Relaxed surfaces of CuIn3Se5 (P1)

Miller indices refer to the conventional cell with roughly a = 5.8 Å, b = 7.1 Å, c = 7.1 Å, alpha = 80.2°, beta = 66.2°, gamma = 66.2°. A slab's termination, or an adsorbate's site, needn't be the most stable one. Unless it was free, the lattice is the bulk crystal's, which may come from another functional.

A (101) slab (3 Cu, 9 In and 15 Se atoms), relaxed in r2SCAN+rVV10 with the first 9 atoms held:
27
Lattice="7.0597 0 0 -1.1065 7.0012 0 0 0 28.1687" pbc="T T F"
Se 5.654 6.893 12.027
In 0.001 4.701 12.481
Se 2.489 5.166 12.907
Cu 3.52 3.023 13.199
Se 5.668 3.439 14.227
In 6.865 1.17 14.329
Se 2.362 1.628 14.907
In 2.44 6.255 15.243
Se 4.824 6.598 16.142
Se 4.535 2.013 6.99
In 5.715 0.031 7.979
Se 1.214 0.173 7.977
Cu 1.053 5.304 8.959
In 4.484 3.08 9.309
Se 3.34 5.382 9.415
Se -0.029 3.539 10.064
In 1.272 1.215 10.404
Se 3.638 1.615 11.261
Se 0.936 4.93 16.892
In 2.26 2.713 17.377
Se 4.785 3.011 17.713
Cu 5.804 0.84 18.214
Se 0.939 1.384 19.093
In 1.191 6.187 19.245
In 5.004 4.717 19.59
Se 3.571 6.753 20.055
Se 0.065 4.616 20.91

A (110) slab (3 Cu, 9 In and 15 Se atoms), relaxed in r2SCAN+rVV10 with the first 9 atoms held:
27
Lattice="7.0804 0 0 1.1144 6.9903 0 0 0 28.2124" pbc="T T F"
Se 4.622 6.373 12.02
In 5.932 0.411 12.406
Se 5.999 2.919 12.94
Se 1.01 5.708 14.027
In 3.375 6.677 14.366
Se 2.167 2.27 14.813
In 4.668 3.035 15.132
Cu 6.951 6.003 16.114
Se 4.639 5.383 16.192
Se 2.179 4.346 7.163
Se 3.705 0.739 8.117
In 4.302 5.271 8.109
Se 5.811 3.543 9.212
In 1.065 4.641 9.429
Se 6.966 0.234 10.021
In 2.376 1.101 10.232
Cu 4.604 3.991 11.219
Se 2.291 3.391 11.388
Se 5.795 1.414 16.959
In 1.149 2.413 17.195
Se 1.239 4.915 17.866
Se 2.403 0.694 18.691
In 4.605 1.948 19.291
In 6.472 5.267 19.537
Cu 0.65 0.705 20.076
Se 4.373 4.225 20.355
Se 5.743 0.352 21.058

A (01-1) slab (3 Cu, 9 In and 15 Se atoms), relaxed in r2SCAN+rVV10 with the first 9 atoms held:
27
Lattice="5.7361 0 0 0.0326 9.19 0 0 0 27.2342" pbc="T T F"
Se 1.397 0.274 11.724
Cu 2.874 4.599 11.847
Se 4.465 2.886 12.457
In 0.188 7.443 12.844
In 3.11 1.027 13.592
Se 1.791 5.632 13.715
In 0.086 3.834 14.42
Se 4.344 8.247 14.715
Se 1.447 1.824 15.51
Se 4.518 4.731 6.941
Se 1.8 7.444 7.746
Cu 0.235 8.978 8.199
In 3.323 3.236 8.539
In 0.235 5.658 8.853
Se 4.537 1.107 9.332
In 2.933 8.372 9.914
Se 1.419 3.712 10.125
Se 4.381 6.398 10.882
Se 4.324 4.873 16.267
Cu 5.684 0.063 16.442
Se 1.492 7.439 16.931
In 3.008 2.93 17.45
Se 4.642 1.118 18.3
In 0.254 5.591 18.329
In 3.386 8.115 18.48
Se 1.463 3.603 19.307
Se 4.403 6.515 20.1

A (100) slab (3 Cu, 9 In and 15 Se atoms), relaxed in r2SCAN+rVV10 with the first 9 atoms held:
27
Lattice="7.0597 0 0 1.205 6.9771 0 0 0 28.0714" pbc="T T F"
Se 6.761 5.866 12.044
In 5.66 1.41 12.806
Se 1.157 2.14 12.903
In 1.108 4.609 13.896
Se 3.595 5.239 13.878
In 2.342 0.67 14.796
Se 4.725 1.542 15.203
Cu 4.627 3.904 15.579
Se 6.774 4.918 16.028
Se 4.541 3.852 7.036
Se 5.888 0.115 7.977
In 4.804 5.931 8.359
In 5.771 2.58 8.93
Se 1.23 3.244 8.95
In 1.199 5.631 9.888
Se 3.509 6.672 10.381
Cu 2.304 2.079 10.719
Se 4.489 2.963 11.139
Se 0.809 0.851 16.917
In 0.969 3.352 17.643
Se 3.443 4.217 17.735
Se 4.542 0.084 18.751
In 3.196 6.646 19.03
In 4.851 2.543 19.154
Cu 7.247 5.805 20.048
Se 7.039 3.481 20.056
Se 2.015 6.65 21.172
